Relaxed point defects in Nb2O5 (C2/m)

Each is one defect in a periodic cell, named by the atoms that it adds and removes. Nearby atoms may have rearranged, and its site needn't be the most stable one. Unless it was free, the lattice is the bulk crystal's, which may come from another functional.

Li in place of one Nb atom (LiNb17O45, charge -4), loosely relaxed in r2SCAN:
63
Lattice="-6.5012 -5.7359 3.9744 6.5012 -5.7359 -3.9744 6.3404 -5.7359 7.9721" pbc="T T T"
O 4.509 -5.737 -2.061
Nb 4.436 -9.598 -0.266
Nb 4.521 -5.737 -0.244
O 2.458 -9.542 0.036
O 6.405 -9.316 0.026
O 0.012 -7.689 0.028
O 4.058 -7.619 0.019
O 2.325 -5.737 0.007
O 4.058 -3.855 0.019
O 0.013 -3.781 0.028
O 6.363 -5.739 0.122
Nb 1.909 -7.707 0.287
Nb 1.91 -3.766 0.287
O 4.563 -9.492 1.943
O -1.91 -7.655 1.908
O -1.91 -3.816 1.908
O 4.339 -5.736 1.96
O 8.328 -9.625 2.087
O 1.912 -7.645 2.098
O 1.911 -3.829 2.098
O 1.856 -11.472 2.187
Nb 4.49 -13.405 3.735
Nb 11.086 -11.472 3.738
Nb 4.491 -9.541 3.735
Nb -2.064 -7.613 3.709
Nb 4.46 -5.737 3.772
Nb 1.785 -11.474 4
O 4.095 -11.473 3.969
O 10.455 -9.564 3.999
O 6.4 -9.446 3.999
O -0.095 -7.894 3.999
O -4.042 -7.667 4.012
O 3.964 -7.639 4.008
O -2.046 -5.737 4.045
O 2.187 -5.737 3.981
O 6.334 -5.735 3.955
O 3.963 -3.835 4.009
O 2.385 -13.408 4.056
O 8.675 -11.473 4.051
O 2.386 -9.539 4.058
Li -4.66 -5.737 4.181
Nb 8.283 -9.563 4.257
Nb 1.736 -7.666 4.252
Nb 1.735 -3.809 4.252
O 4.567 -13.429 5.908
O 4.568 -9.515 5.907
O -1.936 -7.719 5.918
O 4.295 -5.737 5.886
O 1.897 -11.473 5.999
O 8.305 -13.405 6.065
O 8.303 -9.54 6.064
O 1.826 -7.586 6.062
Nb 4.467 -13.398 7.709
Nb 4.467 -9.546 7.708
O 6.335 -5.737 7.849
O 2.329 -13.41 7.915
O 4.028 -11.472 7.91
O 2.33 -9.535 7.917
O -0.102 -7.764 7.975
O 3.954 -7.645 7.972
Nb 1.764 -11.472 8.062
Nb 1.781 -7.646 8.232
O 1.9 -11.474 9.851

Li in place of one Nb atom (LiNb17O45, charge -2), loosely relaxed in r2SCAN:
63
Lattice="-6.5012 -5.7359 3.9744 6.5012 -5.7359 -3.9744 6.3404 -5.7359 7.9721" pbc="T T T"
O 4.526 -5.761 -2.084
Nb 4.401 -9.668 -0.314
Nb 4.561 -5.764 -0.267
O 3.996 -7.64 -0.021
O 6.418 -5.798 0.031
O 2.338 -5.691 0.031
O 4.091 -3.884 0.02
O 6.407 -9.39 0.059
O 2.329 -9.615 0.192
Nb 1.878 -7.546 0.255
Nb 1.946 -3.686 0.265
O 4.529 -9.473 1.919
O -1.936 -7.592 1.909
O -1.67 -3.677 1.903
O 1.781 -11.572 1.957
O 1.899 -7.773 2.042
O 4.472 -5.783 1.998
O 8.372 -9.541 2.097
O 1.934 -3.77 2.076
O -3.902 -4.655 2.936
Nb 4.486 -13.456 3.749
Nb 1.814 -11.516 3.702
Nb 11.035 -11.496 3.709
Nb 4.48 -9.575 3.707
Nb -1.947 -7.618 3.72
Nb 4.486 -5.767 3.811
O 4.016 -11.499 3.883
O -3.972 -7.63 3.91
O 2.345 -13.409 4.017
O 8.623 -11.499 4.038
O 2.367 -9.611 3.966
O 10.455 -9.551 3.983
O 6.375 -9.496 4.046
O -0.04 -8.053 3.967
O 3.951 -7.67 4.02
O 2.173 -5.779 3.96
O 3.986 -3.871 4.032
Li -4.804 -5.943 4.118
O -1.723 -5.772 4.093
Nb 8.257 -9.571 4.246
O 6.4 -5.75 4.169
Nb 1.706 -3.839 4.247
Nb 1.767 -7.704 4.266
O 4.374 -13.299 5.937
O 1.742 -11.464 5.919
O 4.444 -9.585 5.938
O -1.983 -7.736 5.932
O 4.148 -5.774 5.882
O 8.394 -9.574 6.04
O 8.302 -13.54 6.095
O 1.782 -7.782 6.078
O 6.29 -5.838 7.639
Nb 4.446 -13.397 7.741
Nb 1.756 -11.456 7.676
Nb 4.502 -9.553 7.75
O 6.319 -13.266 7.941
O 6.402 -9.526 7.875
O 3.895 -11.453 7.998
O -0.13 -7.744 8.046
O 3.89 -7.675 7.951
O 2.24 -13.328 8.07
O 2.266 -9.613 8.058
Nb 1.764 -7.652 8.259

Li in place of one Nb atom (LiNb17O45), loosely relaxed in r2SCAN:
63
Lattice="-6.5012 -5.7359 3.9744 6.5012 -5.7359 -3.9744 6.3404 -5.7359 7.9721" pbc="T T T"
O 4.764 -5.919 -2.06
Nb 4.597 -9.633 -0.232
Nb 4.591 -5.815 -0.249
O 6.538 -5.837 -0.098
O 0.152 -10.91 -0.037
O 2.036 -9.611 0.042
O 6.452 -9.479 -0.003
O 3.96 -7.747 0.004
O 2.461 -5.756 -0.015
O 4.122 -3.932 -0.034
O 0.006 -3.758 0.008
Nb 1.819 -7.564 0.321
Nb 1.926 -3.802 0.305
O 1.008 -10.243 0.908
O 4.36 -9.58 1.929
O -1.964 -7.743 1.931
O 4.644 -5.888 1.934
O -2.048 -3.897 1.94
O 8.33 -9.596 2.064
O 1.927 -7.638 2.114
O 1.863 -4.085 2.096
Nb 4.564 -13.409 3.73
Nb 4.514 -9.571 3.726
Nb -1.991 -7.632 3.734
Nb 4.53 -5.776 3.739
Nb 11.021 -11.409 3.809
O 2.337 -13.397 3.871
O 3.954 -11.517 3.885
O 2.28 -9.626 3.948
O 6.393 -9.609 3.942
Li -4.482 -5.976 3.912
O 8.906 -11.466 4.016
O 10.434 -9.54 4.006
O 4.022 -7.692 4.032
O -0.059 -7.638 4.008
O -2.344 -5.756 4.039
O 4.009 -3.865 3.993
O 6.43 -13.208 4.055
O 2.385 -5.782 4.111
O -4.023 -7.737 4.206
Nb 1.859 -3.84 4.239
Nb 8.289 -9.547 4.277
Nb 1.793 -7.682 4.293
Nb 1.859 -11.511 4.368
O 4.413 -13.457 5.911
O 4.37 -9.675 5.908
O -1.877 -7.845 5.925
O 4.67 -5.859 6.004
O 8.325 -13.431 6.103
O 1.801 -11.561 6.117
O 8.244 -9.635 6.073
O 1.861 -7.749 6.09
Nb 4.431 -13.333 7.716
Nb 4.483 -9.534 7.715
O 2.255 -13.4 7.99
O 6.297 -13.09 7.989
O 3.911 -11.467 7.979
O -0.114 -11.352 8.021
O 2.27 -9.547 8.039
O 3.999 -7.649 7.969
Nb 1.776 -11.45 8.344
Nb 1.821 -7.635 8.281
O 1.82 -11.642 10.079

Li in place of one Nb atom (LiNb17O45, charge +2), loosely relaxed in r2SCAN:
63
Lattice="-6.5012 -5.7359 3.9744 6.5012 -5.7359 -3.9744 6.3404 -5.7359 7.9721" pbc="T T T"
O 4.878 -5.9 -2.052
O 1.955 -9.523 -1.127
Nb 4.737 -9.573 -0.213
Nb 4.624 -5.763 -0.238
O 3.901 -7.748 -0.062
O 6.568 -9.444 0.036
O 2.378 -5.731 0.009
O 4.117 -3.904 -0.019
O 0.043 -3.715 0.048
O -0.025 -7.272 0.098
O 6.451 -5.83 0.135
Nb 1.833 -7.481 0.236
Nb 1.942 -3.708 0.319
O 4.356 -9.539 1.931
O 1.803 -11.381 2.006
O 1.891 -7.945 2.026
O -1.874 -7.745 1.991
O 4.546 -5.907 1.964
O -1.937 -3.844 1.961
O 8.43 -9.695 2.122
O 1.985 -3.957 2.107
Nb 1.84 -11.491 3.748
Nb 4.534 -9.573 3.741
Nb 4.576 -13.393 3.775
Nb 10.984 -11.427 3.829
Nb -2.017 -7.555 3.773
Nb 4.556 -5.8 3.757
O 4.032 -11.502 3.928
O 6.413 -9.543 3.945
O 2.433 -13.422 3.98
O -4.042 -7.657 4.005
Nb 1.795 -7.687 4.01
O 4.013 -7.69 4.047
O -0.032 -7.533 3.989
O 2.385 -5.809 4.01
O -2.397 -5.656 3.958
O 4.089 -3.884 4.041
O 2.335 -9.582 4.091
O 10.405 -9.553 4.062
O 6.448 -5.786 4.1
O 6.46 -13.193 4.171
O 8.865 -11.527 4.158
Li -4.523 -5.882 4.219
Nb 8.281 -9.562 4.324
Nb 1.962 -3.838 4.297
O 1.862 -11.567 5.929
O 4.494 -13.481 5.998
O 4.423 -9.632 5.962
O -1.82 -7.797 5.955
O 1.788 -7.7 6.028
O 4.574 -5.858 6.024
O 8.26 -9.693 6.107
O 8.037 -13.985 6.251
Nb 1.794 -11.486 7.672
Nb 4.451 -13.36 7.793
Nb 4.533 -9.551 7.766
Nb 1.803 -7.68 7.84
O 6.459 -16.518 7.872
O 3.899 -11.47 8.025
O 2.237 -9.594 8.029
O 3.944 -7.671 8.003
O 2.267 -13.363 8.148
O 0.611 -10.525 10.6

Li in place of one Nb atom (LiNb17O45, charge +4, atomic moments summing to 1.7 μB), loosely relaxed in r2SCAN:
63
Lattice="-6.5012 -5.7359 3.9744 6.5012 -5.7359 -3.9744 6.3404 -5.7359 7.9721" pbc="T T T"
O 4.852 -5.718 -2.079
Nb 4.49 -9.605 -0.318
Nb 4.308 -5.743 -0.162
O 6.417 -9.47 -0.06
O 4.077 -3.845 -0.056
O 4.059 -7.644 -0.047
O 2.403 -5.742 -0.038
O 2.39 -9.598 0.088
Nb 1.867 -7.797 0.261
Nb 1.88 -3.696 0.281
O 4.862 -5.739 1.751
O 4.494 -9.458 1.925
O -2.083 -7.652 1.864
O -2.088 -3.797 1.855
O 8.303 -9.547 2.063
O 2.01 -7.544 2.055
O 2.027 -3.972 2.069
O 0.851 -11.491 2.573
Nb 4.445 -5.75 3.532
Nb 4.523 -13.491 3.719
O 0.116 -11.598 3.689
Nb 4.524 -9.483 3.7
Nb -2.014 -7.605 3.665
O 4.021 -11.481 3.849
O 2.322 -13.378 3.9
O 2.294 -9.597 3.908
O 10.414 -9.536 3.863
O -0.083 -7.737 3.921
O 8.821 -11.453 3.973
O -2.232 -5.737 4.026
O 6.365 -13.342 4.138
Nb 10.776 -11.449 4.122
O 6.364 -9.587 4.082
O -4.08 -7.634 4.11
O 4.053 -7.59 4.075
O 2.387 -5.744 4.054
O 4.075 -3.913 4.097
Nb 1.743 -7.653 4.227
O 6.238 -5.776 4.193
Nb 1.742 -3.831 4.231
Nb 8.23 -9.483 4.259
Li -4.185 -5.74 4.349
Nb 2.12 -11.482 4.353
O 4.17 -13.202 5.904
O 4.203 -9.726 5.898
O -1.963 -7.775 5.919
O 8.445 -13.314 6.029
O 8.396 -9.61 6.043
O 1.813 -7.662 6.039
O 1.511 -11.445 6.107
O 5.78 -5.322 6.727
O 6.858 -6.202 6.835
Nb 4.454 -13.33 7.692
Nb 4.467 -9.586 7.687
O 4.011 -7.601 7.789
O 6.314 -13.388 7.873
O 6.324 -9.533 7.904
O 3.796 -11.455 8.027
Nb 1.649 -11.439 8.016
O 2.188 -9.579 8.041
O 2.154 -13.307 8.06
Nb 1.724 -7.669 8.222
O 1.431 -11.429 10.228

Li in place of one Nb atom (LiNb17O45, charge -3, atomic moments summing to 0.9 μB), loosely relaxed in r2SCAN:
63
Lattice="-6.5012 -5.7359 3.9744 6.5012 -5.7359 -3.9744 6.3404 -5.7359 7.9721" pbc="T T T"
O 4.581 -5.736 -2.08
Nb 4.45 -9.594 -0.265
Nb 4.542 -5.737 -0.251
O 2.463 -9.538 0.039
O 6.416 -9.346 0.026
O 0.02 -7.667 0.018
O 4.069 -7.618 0.006
O 2.344 -5.736 -0.008
O 4.069 -3.855 0.006
O 0.021 -3.807 0.018
O 6.364 -5.736 0.159
Nb 1.925 -7.701 0.291
Nb 1.925 -3.772 0.291
O 4.562 -9.495 1.944
O -1.924 -7.626 1.907
O 4.309 -5.736 1.933
O -1.925 -3.843 1.907
O 8.348 -9.597 2.089
O 1.927 -7.632 2.102
O 1.928 -3.841 2.102
O 1.63 -11.476 2.195
Nb 4.507 -13.41 3.735
Nb 4.507 -9.537 3.734
Nb -2.051 -7.615 3.71
Nb 4.463 -5.738 3.728
Nb 11.099 -11.472 3.756
O 4.023 -11.473 3.914
O 6.328 -5.739 3.868
O 2.384 -13.397 4.045
Nb 1.804 -11.474 4.031
O 8.757 -11.473 4.028
O 2.383 -9.55 4.043
O 10.486 -9.558 3.983
O 6.411 -9.521 4.012
O -0.086 -7.864 4
O -4.039 -7.671 4.012
O 3.988 -7.645 4.021
O -2.106 -5.737 4.047
O 2.228 -5.737 4.019
O 3.989 -3.829 4.021
Li -4.622 -5.737 4.185
Nb 8.298 -9.571 4.259
Nb 1.748 -7.666 4.254
Nb 1.748 -3.81 4.254
O 4.53 -13.354 5.909
O 4.53 -9.587 5.909
O -1.94 -7.712 5.918
O 4.416 -5.736 5.907
O 1.778 -11.473 6.003
O 8.327 -13.392 6.06
O 8.328 -9.554 6.06
O 1.847 -7.615 6.063
Nb 4.485 -13.393 7.713
Nb 4.485 -9.552 7.713
O 2.323 -13.402 7.942
O 3.962 -11.472 7.946
O 2.323 -9.544 7.942
O -0.09 -7.689 7.986
O 3.984 -7.651 7.957
Nb 1.769 -11.473 8.067
Nb 1.798 -7.639 8.233
O 1.596 -11.472 9.86
O -0.099 -11.472 11.852

Li in place of one Nb atom (LiNb17O45, charge -1, atomic moments summing to 0.9 μB), loosely relaxed in r2SCAN:
63
Lattice="-6.5012 -5.7359 3.9744 6.5012 -5.7359 -3.9744 6.3404 -5.7359 7.9721" pbc="T T T"
O 4.623 -5.827 -2.076
Nb 4.48 -9.607 -0.282
Nb 4.583 -5.759 -0.265
O 6.426 -9.473 0.025
O 4.11 -7.631 0.046
O 2.464 -5.755 0.011
O 4.105 -3.878 0.008
O 2.47 -9.517 0.056
O 0.073 -11.266 0.178
Nb 1.944 -7.697 0.29
Nb 1.939 -3.806 0.296
O 0.639 -10.834 1.306
O 4.545 -9.52 1.932
O -1.991 -7.694 1.898
O -1.95 -3.799 1.892
O 4.631 -5.755 1.953
O 8.347 -9.538 2.077
O 1.914 -7.554 2.095
O 1.904 -3.983 2.1
Nb 4.516 -13.422 3.723
Nb 4.506 -9.559 3.715
Nb -2.027 -7.635 3.701
Nb 4.512 -5.751 3.745
Nb 10.911 -11.483 3.771
O 2.304 -13.378 3.886
O 0.031 -11.518 3.878
O 3.941 -11.493 3.852
O 8.838 -11.48 3.942
O 2.297 -9.606 3.894
O 6.388 -9.621 4.041
O 10.449 -9.553 3.964
O -0.082 -7.747 3.982
O 4.006 -7.667 4.018
Li -4.38 -5.775 4.007
O -2.257 -5.753 4.016
O 4.009 -3.842 4.029
O 6.395 -13.353 4.056
O -4.053 -7.708 4.112
O 2.35 -5.756 4.107
Nb 1.767 -7.678 4.238
Nb 1.769 -3.827 4.244
Nb 8.282 -9.544 4.266
Nb 1.856 -11.492 4.359
O 4.348 -13.318 5.905
O 4.36 -9.669 5.898
O -1.941 -7.745 5.913
O 1.832 -7.712 6.047
O 4.72 -5.776 5.98
O 8.362 -13.32 6.051
O 1.816 -11.49 6.11
O 8.346 -9.644 6.059
Nb 4.496 -13.38 7.707
Nb 4.492 -9.594 7.699
O 6.363 -13.389 7.915
O 6.363 -9.568 7.917
O 3.967 -7.68 7.918
O 2.254 -13.392 8.016
O -0.1 -11.459 7.995
O 3.952 -11.486 8.025
O 2.272 -9.575 8.03
Nb 1.791 -7.68 8.236
Nb 1.773 -11.484 8.371
O 1.766 -11.508 10.124

Li in place of one Nb atom (LiNb17O45, charge +1, atomic moments summing to 0.9 μB), loosely relaxed in r2SCAN:
63
Lattice="-6.5012 -5.7359 3.9744 6.5012 -5.7359 -3.9744 6.3404 -5.7359 7.9721" pbc="T T T"
O 5.676 -5.984 -2.591
Nb 4.46 -9.582 -0.318
O 4.128 -7.546 -0.228
O 4.104 -3.908 -0.222
O 2.453 -9.487 0.005
O 6.402 -9.461 0.014
O 2.439 -5.729 -0.014
Nb 1.898 -7.673 0.227
Nb 4.542 -5.727 0.23
Nb 1.888 -3.78 0.238
O 0.353 -10.891 1.263
O 1.367 -11.513 1.8
O 4.486 -9.313 1.893
O -2.028 -7.622 1.862
O -2.002 -3.845 1.857
O 1.961 -7.542 2.045
O 4.446 -5.739 2.048
O 8.391 -9.552 2.055
O 1.952 -3.941 2.052
Nb 4.451 -13.416 3.663
Nb 4.451 -9.543 3.662
Nb -2.05 -7.613 3.66
O 3.913 -11.478 3.752
Nb 10.778 -11.491 3.752
O 2.283 -13.374 3.892
O 8.812 -11.481 3.912
O 2.286 -9.581 3.884
O 6.381 -5.774 3.859
Li -4.292 -5.729 3.899
O 6.33 -13.326 3.983
O -0.061 -11.405 3.986
O 6.336 -9.635 3.985
O 10.486 -9.592 4.04
O -0.108 -7.757 3.955
O -4.069 -7.694 4.014
O -2.246 -5.729 4.035
Nb 4.511 -5.747 4.003
O 4.001 -7.628 4.075
O 2.336 -5.745 4.112
O 4.01 -3.861 4.069
Nb 8.203 -9.526 4.218
Nb 1.729 -7.665 4.203
Nb 1.737 -3.824 4.211
Nb 1.828 -11.479 4.313
O 4.342 -13.358 5.882
O 4.337 -9.608 5.877
O -2.016 -7.891 5.865
O 8.29 -13.269 5.998
O 8.298 -9.663 6.004
O 1.849 -7.674 6.021
O 4.905 -5.737 6.032
O 1.864 -11.479 6.065
Nb 4.462 -13.374 7.679
Nb 4.456 -9.597 7.675
O 6.329 -13.405 7.922
O 6.324 -9.549 7.906
O 2.239 -13.397 7.993
O 3.906 -11.484 7.982
O 2.216 -9.585 8.008
O 3.917 -7.66 7.969
Nb 1.699 -7.716 8.189
Nb 1.748 -11.493 8.344
O 1.515 -11.489 10.089

Li in place of one Nb atom (LiNb17O45, charge +3, atomic moments summing to 0.8 μB), loosely relaxed in r2SCAN:
63
Lattice="-6.5012 -5.7359 3.9744 6.5012 -5.7359 -3.9744 6.3404 -5.7359 7.9721" pbc="T T T"
O 4.953 -5.883 -2.08
O 2.143 -9.151 -1.202
Nb 4.761 -9.588 -0.184
Nb 4.655 -5.761 -0.242
O 4.142 -3.895 -0.051
O 6.591 -9.547 0.043
O 3.992 -7.707 -0.018
O 2.406 -5.728 0.027
O 0.033 -3.751 0.074
O 6.458 -5.856 0.174
Nb 1.914 -7.495 0.269
Nb 1.943 -3.723 0.323
O 4.338 -9.501 1.933
O 1.627 -11.321 1.972
O 1.924 -7.903 2.05
O -1.802 -7.694 1.979
O 4.568 -5.831 2
O -1.929 -3.85 1.986
O 8.457 -9.631 2.141
O 2.037 -3.961 2.104
Nb 1.835 -11.48 3.718
Nb 4.507 -9.57 3.747
Nb 4.547 -13.411 3.752
Nb -2 -7.571 3.758
Nb 4.579 -5.808 3.789
O 2.418 -13.425 3.892
O 4.007 -11.504 3.866
Nb 10.741 -11.528 3.907
O 6.387 -9.541 3.95
O -4.022 -7.672 3.994
Nb 1.79 -7.659 4.019
O -0.021 -7.42 3.964
O -2.417 -5.652 3.99
O 8.748 -11.563 4.097
O 2.311 -9.582 4.07
O 10.416 -9.593 4.099
O 4.012 -7.686 4.066
O 2.405 -5.802 4.065
O 4.102 -3.887 4.089
O 6.468 -5.814 4.162
O 6.416 -13.325 4.281
Nb 8.242 -9.535 4.329
Li -4.333 -5.887 4.268
Nb 1.981 -3.836 4.315
O 1.851 -11.637 5.907
O -1.758 -7.82 5.945
O 4.369 -13.454 5.993
O 4.411 -9.629 5.974
O 1.702 -7.791 6.007
O 8.418 -13.74 6.118
O 8.25 -9.734 6.106
O 4.588 -5.921 6.127
O 6.562 -15.813 6.685
O 6.562 -16.557 7.663
Nb 1.799 -11.543 7.656
Nb 4.476 -13.408 7.779
Nb 4.526 -9.609 7.779
Nb 1.728 -7.774 7.812
O 6.4 -13.297 7.896
O 3.926 -11.51 8.021
O 2.194 -9.658 8.035
O 3.84 -7.747 8.054
O 2.279 -13.383 8.199

Li in place of one Nb atom (LiNb17O45, charge +4, atomic moments summing to 1.7 μB), loosely relaxed in HSE06:
63
Lattice="-6.5012 -5.7359 3.9744 6.5012 -5.7359 -3.9744 6.3404 -5.7359 7.9721" pbc="T T T"
O 4.798 -5.726 -2.064
Nb 4.503 -9.604 -0.312
Nb 4.264 -5.743 -0.15
O 4.064 -3.848 -0.059
O 6.428 -9.47 -0.045
O 4.049 -7.639 -0.048
O 2.386 -5.74 -0.03
O 2.427 -9.585 0.089
Nb 1.869 -7.812 0.264
Nb 1.881 -3.681 0.279
O 4.812 -5.737 1.75
O 4.519 -9.478 1.945
O -2.051 -7.658 1.884
O -2.057 -3.798 1.877
O 8.302 -9.567 2.047
O 1.962 -7.574 2.042
O 1.977 -3.932 2.053
O 0.835 -11.471 2.601
Nb 4.455 -5.743 3.528
Nb 4.523 -13.482 3.719
O 0.105 -11.566 3.702
Nb 4.529 -9.48 3.705
Nb -1.995 -7.608 3.667
O 2.338 -13.368 3.937
O 4.013 -11.476 3.879
O 2.321 -9.59 3.948
O 10.399 -9.545 3.883
O -0.067 -7.737 3.939
O 8.8 -11.458 3.998
O 4.047 -7.582 4.03
O -2.213 -5.738 3.987
O 2.401 -5.74 4.033
O 4.06 -3.906 4.042
O 6.366 -13.377 4.115
O 6.367 -9.555 4.066
O -4.047 -7.645 4.103
O 6.255 -5.764 4.135
Nb 10.737 -11.455 4.151
Nb 1.75 -7.642 4.232
Nb 1.746 -3.833 4.232
Nb 2.115 -11.473 4.336
Nb 8.228 -9.476 4.255
Li -4.156 -5.741 4.315
O 4.237 -13.244 5.925
O 4.271 -9.682 5.923
O -1.95 -7.745 5.934
O 8.408 -13.33 6.012
O 8.362 -9.592 6.023
O 1.817 -7.638 6.026
O 1.563 -11.45 6.096
O 6.819 -6.218 6.82
O 5.763 -5.356 6.761
Nb 4.466 -13.342 7.702
Nb 4.478 -9.585 7.701
O 3.995 -7.601 7.82
O 6.313 -13.425 7.888
O 6.323 -9.505 7.914
O 2.162 -13.304 8.042
O 3.808 -11.459 8.013
Nb 1.666 -11.444 7.992
O 2.194 -9.59 8.033
Nb 1.716 -7.685 8.221
O 1.37 -11.464 10.193

Li in place of one Nb atom (LiNb17O45, charge +3, atomic moments summing to 0.8 μB), loosely relaxed in HSE06:
63
Lattice="-6.5012 -5.7359 3.9744 6.5012 -5.7359 -3.9744 6.3404 -5.7359 7.9721" pbc="T T T"
O 4.891 -5.875 -2.08
O 2.146 -9.058 -1.159
Nb 4.649 -5.758 -0.252
Nb 4.777 -9.582 -0.203
O 6.594 -9.54 0.046
O 3.994 -7.7 0.006
O 0.059 -7.566 -0.019
O 2.413 -5.712 0.022
O 4.143 -3.895 -0.035
O 0.043 -3.75 0.032
O 6.45 -5.832 0.137
Nb 1.91 -7.47 0.295
Nb 1.946 -3.721 0.316
O 4.38 -9.532 1.942
O 1.671 -11.347 2
O -1.833 -7.691 1.98
O 4.575 -5.823 2.009
O -1.874 -3.828 1.986
O 8.435 -9.615 2.12
O 1.947 -7.846 2.065
O 1.987 -3.925 2.088
Nb 1.839 -11.479 3.733
Nb 4.504 -9.573 3.736
Nb -1.994 -7.581 3.744
Nb 4.532 -13.408 3.752
Nb 4.572 -5.81 3.781
O 2.421 -13.42 3.93
O 4.003 -11.502 3.901
Nb 10.678 -11.535 3.901
O 2.333 -9.576 4.049
O 6.381 -9.538 3.973
O -4 -7.681 3.986
Nb 1.8 -7.662 4.031
O 4.018 -7.687 4.044
O -0.01 -7.502 3.964
O -2.369 -5.654 3.957
O 8.711 -11.567 4.067
O 10.402 -9.594 4.081
O 2.407 -5.806 4.071
O 4.083 -3.886 4.062
O 6.415 -13.383 4.24
O 6.459 -5.826 4.159
Nb 8.233 -9.528 4.32
Li -4.268 -5.912 4.317
Nb 1.981 -3.837 4.311
O 1.813 -11.597 5.924
O 4.417 -13.449 6.008
O 4.418 -9.621 5.992
O -1.798 -7.765 5.958
O 1.719 -7.813 6.008
O 8.41 -13.68 6.131
O 8.266 -9.702 6.08
O 4.55 -5.918 6.141
O 6.583 -16.643 7.658
Nb 1.79 -11.544 7.662
Nb 4.476 -13.41 7.779
Nb 4.537 -9.612 7.776
Nb 1.722 -7.802 7.8
O 3.923 -11.512 8.006
O 3.826 -7.755 8.045
O 2.195 -9.667 8.058
O 2.284 -13.384 8.161
O 0.047 -10.194 10.647

Li in place of one Nb atom (LiNb17O45, charge +2), loosely relaxed in HSE06:
63
Lattice="-6.5012 -5.7359 3.9744 6.5012 -5.7359 -3.9744 6.3404 -5.7359 7.9721" pbc="T T T"
O 4.849 -5.866 -2.038
Nb 4.761 -9.561 -0.204
Nb 4.623 -5.773 -0.245
O 2.387 -5.712 -0.087
O 6.586 -9.415 0.011
O 3.89 -7.742 -0.043
O 4.127 -3.903 -0.016
O -0.038 -7.136 0.095
O 6.449 -5.877 0.142
O 0.047 -3.697 0.063
Nb 1.806 -7.446 0.224
Nb 1.958 -3.715 0.304
O 4.419 -9.519 1.957
O 1.881 -7.916 1.99
O -1.87 -7.692 2.002
O 4.515 -5.862 1.968
O -1.937 -3.816 1.988
O 1.774 -11.363 2.056
O 8.43 -9.662 2.085
O 1.989 -3.933 2.076
Nb 4.551 -5.796 3.742
Nb 4.587 -13.387 3.784
Nb 1.843 -11.497 3.784
Nb 10.965 -11.416 3.82
Nb 4.552 -9.571 3.751
Nb -2 -7.563 3.773
O 4.031 -11.489 3.932
O 2.452 -13.413 3.982
O 6.425 -9.552 3.953
O -3.995 -7.666 4.03
Nb 1.809 -7.695 3.961
O 4.02 -7.683 4.032
O -0.005 -7.628 3.975
O 2.374 -5.804 3.972
O -2.289 -5.659 3.992
O 4.088 -3.869 4.03
O 2.345 -9.566 4.079
O 10.43 -9.53 4.062
O 6.435 -5.814 4.056
O 6.478 -13.255 4.202
O 8.84 -11.499 4.162
Nb 8.296 -9.536 4.308
Li -4.554 -5.936 4.304
Nb 1.975 -3.84 4.28
O 4.497 -13.427 6.023
O 1.854 -11.501 5.959
O 4.465 -9.595 5.992
O -1.783 -7.751 5.985
O 1.778 -7.61 5.995
O 4.513 -5.8 6.027
O 8.255 -9.58 6.076
O 7.955 -14.308 6.527
Nb 1.792 -11.45 7.69
O 6.455 -16.695 7.845
Nb 4.449 -13.32 7.798
Nb 4.542 -9.527 7.782
Nb 1.805 -7.648 7.774
O 3.88 -11.429 8.03
O 2.222 -9.544 8
O 3.93 -7.647 7.997
O 2.288 -13.338 8.092
O 0.547 -10.681 10.541
O 1.709 -9.963 10.762

Li in place of one Nb atom (LiNb17O45, charge +1, atomic moments summing to 0.9 μB), loosely relaxed in HSE06:
63
Lattice="-6.5012 -5.7359 3.9744 6.5012 -5.7359 -3.9744 6.3404 -5.7359 7.9721" pbc="T T T"
O 5.632 -5.94 -2.644
Nb 4.478 -9.58 -0.314
O 4.134 -7.541 -0.186
O 4.111 -3.914 -0.179
O 2.485 -9.462 -0.002
O 6.418 -9.478 0.012
O 2.45 -5.731 0
Nb 1.902 -7.668 0.229
Nb 4.542 -5.729 0.248
Nb 1.896 -3.785 0.238
O 0.314 -10.886 1.229
O 1.319 -11.493 1.736
O 4.502 -9.349 1.923
O -1.993 -7.632 1.884
O -1.973 -3.838 1.878
O 8.356 -9.55 2.04
O 1.943 -7.56 2.03
O 1.937 -3.922 2.037
O 4.463 -5.742 2.059
Nb 4.451 -13.413 3.68
Nb 10.732 -11.489 3.73
Nb 4.451 -9.549 3.679
Nb -2.03 -7.617 3.667
O 3.909 -11.479 3.785
O 2.291 -13.375 3.916
O 8.782 -11.483 3.905
O 2.295 -9.583 3.912
O 6.368 -5.77 3.888
Li -4.261 -5.729 3.866
O 6.327 -13.34 3.992
O -0.067 -11.416 3.987
O 6.334 -9.622 3.991
O 10.46 -9.592 4.011
O -4.031 -7.723 4.002
O -0.089 -7.739 3.961
O -2.219 -5.73 4.006
Nb 4.508 -5.747 3.996
O 4.006 -7.626 4.068
O 2.341 -5.746 4.101
O 4.013 -3.865 4.06
Nb 8.198 -9.522 4.218
Nb 1.739 -7.662 4.208
Nb 1.745 -3.829 4.214
Nb 1.82 -11.482 4.309
O 4.368 -13.371 5.911
O 4.366 -9.602 5.904
O -1.996 -7.859 5.895
O 8.276 -13.277 5.983
O 1.844 -11.484 6.047
O 8.283 -9.664 5.988
O 1.819 -7.678 6.009
O 4.843 -5.739 6.025
Nb 4.468 -13.377 7.692
Nb 4.463 -9.593 7.687
O 6.332 -13.407 7.927
O 6.328 -9.539 7.917
O 3.895 -7.66 7.946
O 2.246 -13.4 8.004
O 3.906 -11.484 7.98
O 2.223 -9.585 8.014
Nb 1.693 -7.724 8.19
Nb 1.752 -11.494 8.316
O 1.529 -11.49 10.044
